Relaxed structures: amorphous SiO2/HfO2 with an oxide layer of 75% Sr and 25% Na

Each slab has the added oxide between SiO2 below and HfO2 above. Learned potentials melted, quenched and relaxed it. DFT then relaxed only its middle, for up to 12 steps.

A slab (Hf24Na2O103Si24Sr6), relaxed in r2SCAN:
159
Lattice="10.5 0 0 0 10.5 0 0 0 29" pbc="T T F"
O 3.676 7.601 5.371
O 3.082 10.198 5.505
O 5.307 5.463 5.586
O 2.122 2.226 5.667
O 2.661 4.949 5.661
O 0.123 4.007 5.863
O 5.762 9.239 5.878
Si 3.829 6.07 5.968
Si 4.127 9.036 6.05
O 0.396 0.261 6.096
O 7.866 4.524 6.12
O 7.292 7.121 6.111
Si 1.979 0.696 6.243
O 8.884 2.026 6.221
Si 1.704 3.715 6.224
O 8.358 9.813 6.175
Si 9.169 3.607 6.545
Si 6.698 5.622 6.467
Si 7.172 8.71 6.544
Si 9.377 0.523 6.673
O 3.804 6.419 7.551
O 4.008 9.13 7.667
O 2.336 0.606 7.838
O 1.901 3.538 7.827
O 6.119 5.39 8.019
O 9.402 3.874 8.13
O 7.287 8.563 8.178
O 9.405 0.626 8.3
O 8.967 6.445 8.414
Si 4.685 5.792 8.742
Si 3.455 10.267 8.662
O 7.034 1.851 8.762
Si 9.754 5.168 9.035
O 0.86 5.498 9.087
Si 8.414 7.812 9.088
O 4.608 0.813 9.185
Si 2.073 4.329 9.204
O 3.652 4.684 9.321
Si 8.276 1.007 9.431
O 9.719 8.58 9.571
Si 5.688 1.869 9.676
O 4.866 6.831 9.964
O 2.682 9.791 9.977
Na 0.394 10.403 10.028
O 7.367 10.385 10.205
O 9.232 1.837 10.422
O 1.815 3.293 10.4
O 9.344 4.557 10.498
O 7.531 7.638 10.464
O 5.546 2.982 10.709
Si 7.128 9.051 11.176
Si 9.316 3.154 11.401
Si 4.629 7.45 11.491
O 5.574 8.806 11.524
Si 2.645 9.664 11.646
Sr 0.43 7.239 11.769
O 3.153 8.1 11.77
Si 1.696 3.604 12.01
O 1.139 9.622 12.139
O 3.584 0.343 12.24
Sr 6.681 4.902 12.242
O 0.194 2.988 12.286
O 1.755 5.159 12.316
O 7.999 9.45 12.449
O 8.168 3.122 12.463
O 8.857 6.279 12.545
O 4.814 6.332 12.587
O 2.753 2.784 12.919
Si 3.442 1.385 13.532
O 4.974 1.882 13.945
Si 8.627 6.709 14.041
Si 8.315 9.557 14.024
Sr 3.151 5.548 14.291
O 9.263 8.225 14.307
O 9.17 0.329 14.54
Sr 9.467 3.027 14.538
O 7.08 6.71 14.535
O 2.596 0.706 14.672
O 6.429 4.116 14.759
O 1.244 7.036 14.913
O 7.058 9.649 15.01
O 9.206 5.589 15.087
Sr 0.972 9.554 15.136
Si 5.465 2.853 15.162
O 4.088 3.469 15.764
O 6.452 2.055 16.233
O 0.457 4.121 16.177
Hf 7.191 5.542 16.193
Hf 7.831 0.463 16.379
Hf 0.448 6.072 16.395
O 9.367 1.778 16.606
O 2.519 5.623 16.923
Na 4.303 8.413 16.996
O 6.07 6.975 17.165
O 8.751 6.721 17.265
O 8.945 9.555 17.431
O 8.373 4.2 17.479
O 5.664 4.592 17.544
O 2.07 8.828 17.465
O 6.202 9.75 17.459
Hf 3.438 4.051 17.612
O 2.036 2.735 17.832
Hf 0.013 2.956 17.791
Hf 7.468 8.157 17.976
Hf 6.721 2.965 18.283
O 0.414 6.527 18.516
O 7.682 1.227 18.626
O 5.027 1.87 18.651
Sr 2.376 0.665 18.93
O 0.109 1.35 19.009
Hf 1.922 7.746 19.022
Hf 9.002 5.505 19.114
O 3.849 7.029 19.099
Hf 5.719 0.104 19.216
Hf 5.408 5.893 19.279
Hf 9.356 10.45 19.25
O 10.374 4.082 19.466
O 7.349 6.764 19.475
O 4.095 4.336 19.569
O 4.061 9.612 19.628
O 7.331 4.166 19.747
O 0.444 9.193 19.696
O 7.457 9.393 19.706
O 2.163 0.191 21.323
O 5.663 0.194 21.317
O 9.154 0.193 21.319
O 2.165 5.443 21.327
O 5.668 5.446 21.329
O 9.157 5.444 21.331
O 2.168 2.914 21.516
O 5.664 2.917 21.521
O 9.163 2.917 21.519
O 2.167 8.164 21.518
O 5.669 8.163 21.522
O 9.165 8.164 21.519
Hf 0.416 4.031 21.808
Hf 3.916 4.03 21.809
Hf 7.414 4.034 21.812
Hf 0.415 9.279 21.804
Hf 3.918 9.278 21.802
Hf 7.416 9.28 21.803
Hf 2.166 1.441 22.906
Hf 5.664 1.44 22.906
Hf 9.162 1.443 22.905
Hf 2.167 6.693 22.91
Hf 5.668 6.693 22.915
Hf 9.165 6.694 22.915
O 0.408 0.146 23.275
O 3.918 0.144 23.276
O 7.411 0.147 23.277
O 0.416 2.587 23.328
O 3.913 2.586 23.335
O 7.414 2.589 23.335
O 0.417 5.397 23.282
O 3.916 5.396 23.285
O 7.413 5.397 23.293
O 0.416 7.839 23.333
O 3.917 7.838 23.333
O 7.419 7.842 23.337

A slab (Hf24Na2O103Si24Sr6), relaxed in r2SCAN:
159
Lattice="10.5 0 0 0 10.5 0 0 0 29" pbc="T T F"
O 2.317 4.683 5.22
O 4.77 3.497 5.413
O 10.159 4.002 5.382
O 4.715 6.122 5.49
O 7.372 3.883 5.772
Si 3.841 4.795 5.812
O 1.594 2.268 5.994
Si 1.159 3.825 6.008
O 6.919 7.622 6.024
O 6.469 1.469 6.245
Si 6.066 3.047 6.296
Si 8.874 3.632 6.334
O 2.811 0.039 6.366
O 8.157 9.908 6.367
Si 5.41 7.195 6.5
O 8.982 2.022 6.627
O 4.389 8.449 6.568
O 9.612 7.793 6.78
Si 7.846 0.887 6.923
Si 8.081 8.376 6.908
Si 2.26 1.358 7.142
Si 3.17 9.232 7.259
O 3.602 4.779 7.411
O 1.856 8.238 7.426
O 1.033 4.197 7.595
O 8.996 4.578 7.656
O 5.712 3.369 7.868
Si 0.318 7.854 7.901
O 3.384 2.216 7.955
O 5.585 6.609 8.015
O 1.217 0.791 8.245
Si 4.162 3.597 8.354
O 7.768 0.681 8.508
Si 10.361 4.846 8.509
O 7.567 8.204 8.467
O 3.718 9.927 8.635
O 0.245 6.421 8.675
O 10.392 9.069 8.878
Si 6.441 7.295 9.177
Si 0.49 10.493 9.433
O 4.129 4.063 9.839
O 9.793 0.864 10.025
Si 8.246 1.243 9.954
O 10.218 4.347 10.034
O 5.453 8.262 9.98
Si 4.368 9.436 10.044
O 8.108 2.83 10.211
O 6.991 6.188 10.186
O 5.104 0.209 10.692
O 1.457 10.39 10.707
Si 9.192 3.675 11.136
O 3.368 8.837 11.181
O 7.585 0.535 11.274
Si 4.02 4.356 11.412
O 3.068 5.562 11.731
Si 6.884 5.605 11.696
Si 6.146 0.208 11.943
O 5.592 4.625 11.92
O 8.292 4.834 11.91
O 3.518 2.916 11.983
Si 2.193 9.691 11.963
O 9.968 2.862 12.23
Na 4.271 7.203 12.613
O 6.683 6.815 12.738
O 2.965 0.395 12.812
O 6.293 9.37 12.808
O 5.514 1.382 12.887
O 1.344 8.734 12.878
Si 3.88 1.752 13.014
Sr 1.203 6.305 13.04
Sr 9.953 1.193 13.785
Si 6.692 8.091 13.82
O 3.713 2.236 14.511
O 8.033 8.219 14.609
O 2.811 5.832 14.661
O 5.303 7.878 14.675
Sr 6.286 3.164 14.999
O 8.729 2.935 15.079
Sr 3.753 0.049 15.749
Hf 3.906 6.922 15.847
O 2.733 8.454 15.808
O 0.565 2.015 15.903
Sr 2.664 3.778 15.919
O 5.779 1.304 16.214
Si 9.892 3.154 16.157
O 5.24 5.136 16.153
Na 8.499 6.736 16.183
O 0.045 4.666 16.278
Sr 0.981 8.549 17.404
O 9.526 2.832 17.733
O 2.192 6.317 17.72
O 2.14 0.203 17.809
O 4.396 3.225 17.838
O 4.604 7.077 17.866
O 6.967 3.324 17.967
O 7.091 6.697 18.022
O 4.657 10.042 17.972
Hf 5.825 1.472 18.121
Hf 5.71 4.961 18.079
O 7.129 10.236 18.128
O 1.675 3.311 18.173
O 9.899 6.87 18.189
O 9.97 10.216 18.232
Hf 0.627 5.16 18.287
Hf 0.598 1.442 18.351
Hf 5.945 8.533 18.532
Hf 3.236 3.238 19.508
Hf 8.395 3.21 19.497
Hf 8.432 6.536 19.529
Hf 3.259 6.804 19.505
Hf 3.271 10.261 19.494
Hf 8.508 10.434 19.544
O 9.643 4.822 19.644
O 4.38 5.042 19.613
O 4.39 1.496 19.673
O 2.015 8.498 19.817
O 7.152 1.533 19.948
O 9.693 1.625 19.88
O 1.884 1.463 20.008
O 7.132 4.971 19.975
O 1.868 5.144 20.007
O 4.631 8.48 19.995
O 7.553 8.47 19.951
O 3.09 3.257 21.649
O 3.086 6.765 21.647
O 3.092 10.256 21.645
O 8.341 3.255 21.653
O 8.338 6.754 21.651
O 8.344 10.249 21.653
O 0.565 3.258 21.841
O 5.818 3.256 21.846
O 0.562 6.758 21.841
O 5.813 6.756 21.843
O 0.567 10.257 21.84
O 5.818 10.255 21.846
Hf 1.683 1.507 22.13
Hf 6.933 1.505 22.139
Hf 1.679 5.009 22.132
Hf 6.93 5.008 22.137
Hf 1.682 8.508 22.129
Hf 6.931 8.506 22.137
Hf 4.346 3.255 23.233
Hf 9.598 3.255 23.234
Hf 4.343 6.757 23.232
Hf 9.595 6.756 23.233
Hf 4.346 10.254 23.231
Hf 9.6 10.253 23.233
O 3.054 1.508 23.602
O 8.307 1.508 23.608
O 3.05 5.011 23.603
O 8.304 5.008 23.607
O 3.053 8.512 23.603
O 8.304 8.505 23.609
O 0.247 1.504 23.654
O 5.494 1.505 23.659
O 0.244 5.006 23.656
O 5.491 5.006 23.659
O 0.246 8.506 23.656
O 5.494 8.504 23.659

A slab (Hf24Na2O103Si24Sr6), relaxed in r2SCAN:
159
Lattice="10.5 0 0 0 10.5 0 0 0 29" pbc="T T F"
O 1.498 8.148 5.214
O 4.139 8.991 5.344
O 9.318 9.075 5.316
O 3.448 6.298 5.634
O 6.758 9.815 5.583
Si 2.994 7.885 5.817
Si 0.307 8.926 6.005
O 0.81 10.486 6.108
Si 8.231 9.89 6.242
Si 5.265 9.789 6.27
O 5.073 0.924 6.444
O 8.931 0.849 6.634
O 4.364 3.748 6.675
O 0.397 2.699 6.886
Si 3.603 5.219 6.895
Si 0.012 1.104 6.997
Si 4.455 2.186 7.281
O 2.082 4.79 7.325
O 2.825 8.132 7.425
O 10.45 8.149 7.423
O 2.952 1.601 7.48
O 5.263 8.869 7.647
O 8.076 9.159 7.675
Si 1.056 3.74 7.995
O 4.382 6.175 8.002
O 8.307 6.559 8.094
Si 4.171 7.804 8.283
Si 9.045 8.014 8.253
O 0.596 0.721 8.495
O 5.297 2.321 8.68
Si 2.056 1.378 8.813
O 6.665 4.502 8.795
O 10.365 4.466 8.801
O 1.822 2.934 9.198
Si 7.507 5.799 9.282
O 7.733 1.44 9.427
Si 6.601 2.821 9.488
O 4.286 8.131 9.85
O 8.941 8.844 9.769
O 6.41 9.681 9.95
O 2.584 0.444 10.025
O 6.487 6.872 9.954
Si 7.919 10.3 10.078
Si 10.285 5.133 10.299
O 0.585 6.579 10.349
O 8.67 5.559 10.386
Si 5.776 8.273 10.525
O 6.456 3.055 11.053
O 0.03 4.09 11.434
O 1.436 8.831 11.503
Si 2.324 10.276 11.546
O 8.264 0.063 11.622
Si 1.602 7.154 11.568
O 3.02 6.486 11.659
Sr 8.892 2.498 11.802
Sr 5.124 5.366 11.889
O 6.041 8.243 12.081
Sr 8.71 7.644 12.158
O 3.68 9.964 12.252
O 1.571 1.051 12.356
Sr 5.737 0.24 12.546
O 7.479 5.785 12.811
O 0.714 6.512 12.86
O 2.002 3.758 13.274
Si 1.596 2.156 13.576
Si 1.329 5.232 13.769
O 10.459 2.222 13.92
O 8.165 3.549 14.095
O 5.639 4.526 14.127
Si 7.184 4.95 14.13
O 10.463 4.723 14.597
O 5.196 0.037 14.85
O 2.579 1.777 14.815
Si 9.641 3.342 14.821
O 2.323 5.88 14.827
Na 4.038 8.207 14.784
O 7.642 5.829 15.447
Sr 3.807 4.131 15.592
Hf 3.88 0.651 16.081
Sr 7.276 0.732 16.055
Na 0.132 6.333 16.08
O 6.165 8.079 16.09
O 8.926 8.104 16.086
O 9.359 2.728 16.248
Si 7.547 7.258 16.22
O 2.705 9.512 16.392
O 5.295 2.252 16.463
O 0.041 4.777 17.845
O 4.479 4.75 17.832
O 4.724 10.267 17.824
O 7.546 7.078 17.878
O 0.552 7.366 17.909
O 7.53 1.918 18.036
O 4.013 7.54 17.99
O 7.59 9.725 18.031
O 0.363 9.867 18.027
O 7.505 4.386 18.078
Hf 2.195 8.517 18.083
O 3.498 2.201 18.246
Hf 5.788 8.455 18.216
Hf 5.802 3.168 18.251
Hf 9.287 3.217 18.28
Hf 9.335 8.474 18.265
O 0.819 2.301 18.402
Si 2.215 2.74 19.108
Hf 0.467 5.83 19.449
Hf 4.109 5.879 19.428
Hf 0.456 0.554 19.621
Hf 4.107 0.563 19.623
Hf 7.518 0.565 19.582
Hf 7.521 5.727 19.573
O 2.275 6.781 19.612
O 9.282 1.673 19.738
O 5.836 6.972 19.684
O 9.257 6.968 19.689
O 5.737 1.731 19.761
O 2.275 4.208 19.804
O 2.411 9.636 19.767
O 5.773 4.418 20.036
O 9.264 4.394 20.042
O 5.769 9.643 20.015
O 9.273 9.651 20.025
O 2.275 1.592 20.265
O 0.541 0.243 21.672
O 4.026 0.235 21.666
O 7.545 0.237 21.672
O 0.542 5.492 21.667
O 4.042 5.488 21.67
O 7.524 5.491 21.672
O 0.536 2.969 21.869
O 4.035 2.959 21.853
O 7.53 2.965 21.859
O 0.541 8.215 21.859
O 4.039 8.211 21.861
O 7.542 8.215 21.869
Hf 2.289 4.082 22.15
Hf 5.781 4.084 22.154
Hf 9.283 4.08 22.152
Hf 2.289 9.333 22.152
Hf 5.788 9.326 22.151
Hf 9.292 9.334 22.158
Hf 4.033 1.495 23.248
Hf 7.533 1.498 23.25
Hf 0.541 6.748 23.25
Hf 0.537 1.496 23.256
Hf 4.038 6.745 23.254
Hf 7.537 6.744 23.256
O 2.285 0.204 23.628
O 5.783 0.204 23.614
O 9.291 0.206 23.629
O 2.29 5.455 23.622
O 5.783 5.452 23.632
O 9.286 5.455 23.618
O 2.29 2.647 23.678
O 5.78 2.645 23.678
O 9.279 2.645 23.678
O 2.288 7.897 23.68
O 5.787 7.894 23.681
O 9.293 7.895 23.681

A slab (Hf24Na2O103Si24Sr6), relaxed in r2SCAN:
159
Lattice="10.5 0 0 0 10.5 0 0 0 29" pbc="T T F"
O 6.786 10.088 5.306
O 1.712 0.873 5.434
O 9.535 0.22 5.511
O 4.285 0.281 5.499
O 4.627 8.132 5.565
O 4.343 5.45 5.813
O 7.779 2.079 5.865
O 3.583 2.873 5.858
O 2.183 6.984 5.881
Si 5.308 9.598 5.917
Si 8.001 0.454 6.044
Si 3.167 1.306 6.067
Si 0.483 0.132 6.246
O 9.868 6.897 6.19
Si 3.774 6.914 6.277
O 8.024 4.979 6.457
O 0.832 9.074 6.519
Si 4.42 4.039 6.641
Si 0.841 7.464 6.668
Si 7.532 3.424 6.789
O 5.934 3.531 6.847
Si 8.569 6.41 7.08
O 7.524 7.674 7.322
O 5.565 9.463 7.514
O 7.997 10.326 7.573
O 0.487 0.898 7.693
O 3.092 1.121 7.672
O 3.866 6.94 7.921
O 8.294 2.97 8.14
Si 7.041 9.083 8.075
O 3.903 4.361 8.155
O 1.005 6.893 8.192
Si 1.804 0.98 8.637
O 9.058 6.115 8.59
Si 3.947 5.738 9.028
Si 0.046 6.147 9.268
O 1.884 2.443 9.431
O 0.56 4.651 9.577
O 5.39 6.06 9.645
O 1.879 10.219 9.64
O 6.889 9.038 9.682
Si 8.199 2.836 9.8
Si 1.856 3.894 10.184
O 2.899 5.203 10.15
O 6.626 2.812 10.318
O 9.01 1.607 10.412
O 8.753 4.235 10.499
O 0.098 7.092 10.598
O 4.392 10.055 10.559
Si 5.755 9.275 10.908
Sr 9.258 9.863 10.888
Si 2.783 9.975 11.03
Si 5.795 6.301 11.183
O 7.416 6.392 11.279
O 5.364 7.836 11.554
O 1.884 3.473 11.782
Si 8.35 5.142 11.761
O 2.359 0.816 11.861
O 2.415 8.712 11.863
O 6.749 10.04 11.919
Hf 6.002 3.219 12.129
O 5.228 5.124 12.08
Si 0.2 6.96 12.247
Si 2.648 2.211 12.592
O 4.244 2.433 12.591
O 9.54 5.858 12.555
O 10.167 8.416 12.759
Na 9.198 2.203 12.898
O 7.613 4.238 12.851
O 1.417 6.336 13.08
O 6.867 1.789 13.292
Si 7.032 0.197 13.453
O 8.678 10.364 13.494
Na 6.406 7.871 13.664
O 2.132 2.299 14.099
O 10.201 3.605 14.107
Hf 1.386 4.466 14.147
Si 9.497 9.047 14.228
Sr 2.394 8.423 14.323
O 6.136 10.017 14.528
O 8.44 7.965 14.74
O 3.336 4.58 14.83
O 4.593 7.509 14.831
Sr 8.701 5.252 15.111
O 0.246 9.566 15.062
Sr 4.372 2.448 15.34
O 6.165 4.737 15.669
O 0.769 5.301 15.818
Hf 4.495 5.874 15.775
Sr 6.386 8.652 16.663
Sr 1.146 0.868 16.875
O 4.918 0.213 17.194
O 2.469 9.225 17.236
O 8.174 6.081 17.328
O 3.08 6.269 17.305
O 2.455 3.175 17.37
O 5.218 3.006 17.506
O 7.801 3.015 17.538
O 5.549 6.486 17.484
O 7.768 10.412 17.471
Hf 1.527 4.973 17.651
Hf 6.567 4.727 17.799
Hf 6.425 1.382 17.993
O 0.593 6.997 18.126
Si 1.428 8.418 18.224
O 0.239 9.481 18.4
O 10.111 1.464 18.519
O 10.321 4.588 18.683
Hf 9.169 6.454 18.942
Hf 3.921 10.118 18.919
Hf 3.761 3.002 19.026
Hf 4.173 6.591 19.047
Hf 8.999 10.183 19.003
Hf 9.12 3.026 19.064
O 5 8.451 19.058
O 5.116 4.769 19.272
O 2.585 1.245 19.378
O 8.274 8.256 19.366
O 5.117 1.287 19.483
O 2.572 4.813 19.496
O 7.857 4.843 19.526
O 2.447 8.243 19.505
O 7.785 1.349 19.591
O 9.002 3.048 21.152
O 3.751 3.052 21.156
O 9.001 6.547 21.153
O 3.752 6.551 21.155
O 3.751 10.049 21.155
O 9.001 10.046 21.154
O 6.472 6.547 21.348
O 6.472 10.048 21.349
O 1.223 3.048 21.352
O 6.474 3.047 21.35
O 1.223 6.55 21.35
O 1.223 10.05 21.351
Hf 2.335 1.299 21.639
Hf 7.585 1.298 21.635
Hf 2.336 4.801 21.639
Hf 7.587 4.798 21.635
Hf 2.337 8.3 21.638
Hf 7.585 8.298 21.636
Hf 5 3.048 22.74
Hf 10.248 3.047 22.739
Hf 4.999 6.547 22.739
Hf 10.248 6.547 22.739
Hf 5 10.047 22.74
Hf 10.25 10.047 22.74
O 3.702 1.301 23.113
O 8.951 1.3 23.111
O 3.702 4.804 23.115
O 8.952 4.799 23.112
O 3.703 8.3 23.114
O 8.952 8.298 23.111
O 0.894 1.297 23.163
O 6.144 1.297 23.162
O 0.893 4.798 23.161
O 6.144 4.797 23.161
O 0.894 8.298 23.163
O 6.145 8.297 23.159

A slab (Hf24Na2O103Si24Sr6), relaxed in r2SCAN:
159
Lattice="10.5 0 0 0 10.5 0 0 0 28" pbc="T T F"
O 10.209 9.089 5.067
O 5.078 9.391 5.132
O 7.659 10.104 5.058
O 9.969 1.146 5.155
O 5.818 1.536 5.172
O 4.571 6.675 5.248
O 2.568 8.235 5.268
O 1.618 2.688 5.418
Si 6.171 0 5.633
O 4.926 4.071 5.619
Si 9.177 10.267 5.588
O 2.42 5.132 5.659
Si 4.148 8.184 5.722
O 7.561 3.459 5.807
Si 1.2 8.951 5.782
O 1.77 10.483 5.793
Si 0.911 1.338 5.924
Si 6.017 2.934 6.012
Si 4.015 5.354 6.037
Si 1.333 4.062 6.252
O 10.188 4.301 6.259
Si 8.727 3.839 6.896
O 0.701 8.116 7.086
O 9.097 10.41 7.228
O 6.209 0.022 7.263
O 4.386 8.223 7.344
O 0.667 1.459 7.523
O 5.759 2.565 7.582
O 4.184 5.686 7.645
O 1.819 3.884 7.774
O 8.077 5.046 7.757
O 8.884 2.545 7.87
Si 9.695 1.157 8.114
Si 5.887 1.155 8.373
Si 4.749 7.035 8.405
O 6.361 6.863 8.615
Si 0.97 7.788 8.62
O 4.344 0.555 8.803
O 1.461 6.262 8.878
O 2.24 8.895 8.929
Si 7.392 5.695 9.083
Si 1.629 4.649 9.195
O 10.199 8.213 9.489
Si 3.109 10.202 9.471
O 9.77 0.632 9.606
O 6.85 1.228 9.648
O 1.964 0.754 9.906
O 0.322 4.154 10.024
O 6.527 4.72 10.042
O 8.559 6.315 9.972
O 4.296 7.315 9.954
O 2.943 4.263 10.055
Si 0.507 0.579 10.641
Si 9.48 7.412 10.711
O 8.645 2.997 10.775
O 3.807 9.683 10.88
Si 7.485 1.883 11.058
Na 6.915 9.357 11.057
Si 10.145 3.355 11.284
O 0.171 6.563 11.425
Si 4.022 8.127 11.358
O 0.47 1.972 11.481
Si 3.261 4.123 11.645
Si 6.253 4.443 11.633
O 6.266 2.772 11.734
O 0.539 9.909 11.694
O 8.663 8.173 11.826
O 7.932 0.676 11.939
O 4.692 4.87 11.976
O 2.638 7.62 12.017
O 2.194 5.149 12.347
O 3.319 2.708 12.351
Si 1.421 6.594 12.424
O 5.135 8.265 12.53
Sr 2.441 0.542 12.776
O 10.207 3.996 12.767
O 7.133 5.067 12.766
Sr 9.323 9.956 13.352
Sr 8.961 6.146 13.692
O 0.973 6.846 13.915
Sr 5.211 2.331 14.13
O 6.418 0.288 14.312
O 0.58 1.228 14.306
Sr 3.5 6.049 14.357
Hf 5.674 9.026 14.485
Hf 0.404 3.119 14.554
O 7.43 8.034 14.648
O 3.551 0.687 14.835
O 2.204 4.016 15.015
O 9.054 3.474 15.321
O 3.963 8.208 15.324
O 8.958 6.135 16.325
Hf 2.468 0.849 16.413
Sr 7.752 0.751 16.445
O 6.463 2.886 16.474
O 6.251 9.273 16.544
O 1.291 9.639 16.493
O 1.071 2.52 16.607
O 6.35 5.976 16.579
Hf 7.706 7.681 16.642
Hf 7.941 4.408 16.742
O 2.545 6.14 16.663
Hf 2.696 8.122 16.985
O 3.712 2.351 17.132
Hf 2.519 4.135 17.059
O 9.108 8.931 17.2
O 3.647 10.064 17.496
O 9.404 0.895 18.126
O 9.156 3.882 18.123
Na 0.018 6.071 18.149
Hf 5.401 2.757 18.184
O 4.184 4.506 18.184
Hf 0.15 9.722 18.221
Hf 5.372 6.086 18.314
O 4.19 7.714 18.31
Hf 5.333 9.479 18.291
Hf 0.018 2.507 18.356
O 6.229 0.862 18.561
O 1.351 8.048 18.624
O 1.438 0.851 18.697
O 1.393 4.174 18.684
O 6.67 4.372 18.703
O 6.767 7.781 18.658
O 0.229 2.591 20.369
O 5.48 2.594 20.373
O 0.234 6.094 20.372
O 5.483 6.092 20.372
O 0.232 9.596 20.372
O 5.483 9.595 20.373
O 2.758 2.594 20.571
O 8.008 2.592 20.569
O 2.762 6.092 20.57
O 8.011 6.093 20.567
O 2.761 9.593 20.57
O 8.009 9.593 20.576
Hf 1.647 0.842 20.855
Hf 6.897 0.843 20.858
Hf 1.647 4.343 20.856
Hf 6.897 4.343 20.855
Hf 1.649 7.843 20.855
Hf 6.899 7.842 20.857
Hf 4.233 2.592 21.96
Hf 9.484 2.591 21.956
Hf 4.235 6.091 21.959
Hf 9.484 6.091 21.957
Hf 4.235 9.593 21.959
Hf 9.487 9.592 21.96
O 0.282 0.844 22.329
O 5.531 0.844 22.331
O 0.28 4.342 22.327
O 5.53 4.341 22.329
O 0.282 7.844 22.328
O 5.532 7.841 22.33
O 3.089 0.843 22.382
O 8.341 0.845 22.384
O 3.088 4.343 22.384
O 8.339 4.343 22.38
O 3.091 7.843 22.381
O 8.34 7.84 22.383

A slab (Hf24Na2O103Si24Sr6), relaxed in r2SCAN:
159
Lattice="10.5 0 0 0 10.5 0 0 0 29" pbc="T T F"
O 7.376 3.233 5.054
O 6.539 0.26 5.463
Si 7.037 1.801 5.84
O 9.09 5.178 5.955
O 6.461 5.6 6.009
Si 7.638 4.477 6.095
O 8.537 1.467 6.367
O 10.352 9.984 6.424
O 4.227 7.091 6.468
O 6.605 8.215 6.527
O 0.634 2.072 6.648
O 5.668 2.308 6.579
O 10.481 7.232 6.683
Si 6.073 9.755 6.679
Si 5.798 6.813 6.838
O 4.453 9.65 6.816
O 2.06 8.692 6.95
Si 9.944 0.983 6.954
O 3.15 3.108 7.045
O 0.946 4.693 7.056
Si 10.15 5.696 7.08
Si 0.469 8.68 7.2
Si 3.575 8.362 7.286
Si 1.544 3.213 7.386
O 7.687 3.846 7.593
Si 4.573 2.698 7.705
O 6.627 10.364 8.095
O 5.784 6.479 8.445
O 9.738 0.863 8.555
O 5.279 3.87 8.62
O 9.519 5.755 8.573
O 4.537 1.378 8.661
O 0.088 8.867 8.782
O 3.736 7.984 8.875
O 1.504 2.949 8.973
Si 6.876 3.673 8.978
Si 5.978 0.838 9.227
O 6.963 2.139 9.523
Si 4.738 6.932 9.616
Si 10.12 10.198 9.655
Si 9.118 5.189 10.015
O 7.533 4.66 10.087
O 4.009 5.635 10.167
O 9.958 3.869 10.406
Si 1.034 3.396 10.466
O 1.057 10.385 10.462
O 5.642 0.245 10.679
O 8.953 9.98 10.673
O 9.303 6.508 10.911
O 5.448 7.654 10.874
O 1.812 4.668 11.005
Na 1.045 7.823 10.986
O 1.208 2.212 11.543
Si 3.175 5.402 11.582
Si 1.583 0.642 11.811
O 3.208 0.444 11.873
Si 4.818 0.409 12.086
O 2.673 6.787 12.163
Sr 6.414 3.81 12.404
Si 8.737 6.835 12.414
O 7.436 7.911 12.436
Si 5.796 8.001 12.403
O 4.067 4.392 12.477
O 5.253 9.482 12.815
O 8.146 5.471 12.994
Sr 8.913 9.954 12.96
O 0.845 0.11 13.133
O 5.312 1.57 13.073
O 9.877 7.628 13.207
O 5.258 7.036 13.599
Na 1.458 6.696 13.955
Sr 3.93 3.469 14.708
O 6.605 4.037 14.901
Si 4.197 7.143 14.946
O 7.389 9.495 14.907
O 3.284 8.486 14.993
Sr 7.441 6.376 15.091
O 3.357 5.805 15.152
Sr 1.278 9.933 15.441
Sr 5.087 10.271 15.367
O 2.663 1.518 15.889
Si 7.092 3.135 16.13
O 5.443 7.33 16.065
O 6.009 1.901 16.276
O 8.673 2.777 16.292
O 9.094 7.941 16.256
Si 8.219 9.357 16.252
O 9.239 0.069 16.534
O 7.174 9.113 17.537
O 6.721 3.848 17.597
O 0.809 0.5 17.805
Hf 2.48 1.686 17.799
Hf 9.53 1.75 17.846
O 0.853 8.373 17.831
O 4.27 0.56 17.924
O 0.607 5.869 17.946
O 7.644 6.308 17.92
O 4.135 5.983 18.048
O 3.937 8.448 17.954
Hf 9.551 7.21 18.088
Hf 5.751 7.337 18.082
O 0.939 3.001 18.253
O 3.844 3.13 18.318
O 7.609 1.203 18.372
Hf 5.72 2.019 18.369
Hf 2.403 7.146 18.397
O 9.134 3.457 19.126
Hf 7.541 4.697 19.339
Hf 0.401 4.521 19.416
O 9.281 8.681 19.392
Hf 0.67 9.776 19.426
Hf 7.589 9.979 19.433
Hf 4.287 4.654 19.509
Hf 4.112 9.755 19.498
O 5.913 8.672 19.633
O 9.542 0.64 19.839
O 2.4 0.607 19.854
O 5.939 3.429 19.867
O 2.342 5.579 19.879
O 9.348 5.896 19.887
O 5.884 5.987 19.872
O 2.342 8.469 19.902
O 5.78 0.646 19.97
O 0.623 4.719 21.577
O 4.117 4.72 21.576
O 7.62 4.725 21.571
O 0.617 9.971 21.573
O 4.126 9.972 21.572
O 7.616 9.973 21.574
O 0.619 1.996 21.773
O 4.122 1.996 21.767
O 7.62 2.001 21.758
O 0.622 7.245 21.769
O 4.12 7.247 21.765
O 7.619 7.248 21.766
Hf 2.369 0.883 22.056
Hf 5.872 0.88 22.056
Hf 9.367 0.883 22.057
Hf 2.37 6.13 22.061
Hf 5.869 6.132 22.056
Hf 9.369 6.134 22.056
Hf 0.62 3.468 23.161
Hf 4.121 3.465 23.158
Hf 7.62 3.467 23.153
Hf 0.62 8.717 23.157
Hf 4.121 8.717 23.156
Hf 7.619 8.717 23.158
O 2.369 4.758 23.535
O 5.868 4.758 23.527
O 9.368 4.76 23.528
O 2.37 10.01 23.525
O 5.869 10.009 23.532
O 9.364 10.01 23.529
O 2.371 2.318 23.584
O 5.874 2.316 23.581
O 9.365 2.319 23.584
O 2.371 7.569 23.584
O 5.868 7.566 23.583
O 9.369 7.569 23.582
